Relaxed structures from a DFT study of gaseous Cu(CO)2; name: dicarbonylcopper

They can include metastable forms and fragments. An ion may have rearranged or come apart. Learned potentials proposed many of the starting structures.

The neutral form of Cu(CO)2 (2 C, 1 Cu and 2 O atoms, doublet), relaxed in ωB97X-D3(BJ):
5
pbc="F F F"
Cu 0 0 0
C -1.528 0.394 0.905
O -2.489 0.643 1.474
C 1.528 -0.395 -0.904
O 2.489 -0.643 -1.474

The cation of Cu(CO)2 (2 C, 1 Cu and 2 O atoms, charge +1, singlet), relaxed in ωB97X-D3(BJ):
5
pbc="F F F"
Cu 0.001 0.001 0.001
C -1.621 0.426 0.967
O -2.554 0.671 1.523
C 1.621 -0.426 -0.966
O 2.553 -0.672 -1.525

The anion of Cu(CO)2 (2 C, 1 Cu and 2 O atoms, charge -1, triplet), relaxed in ωB97X-D3(BJ):
5
pbc="F F F"
Cu 0 0 0.001
C -1.482 0.344 0.96
O -2.449 0.569 1.587
C 1.481 -0.343 -0.96
O 2.449 -0.568 -1.587
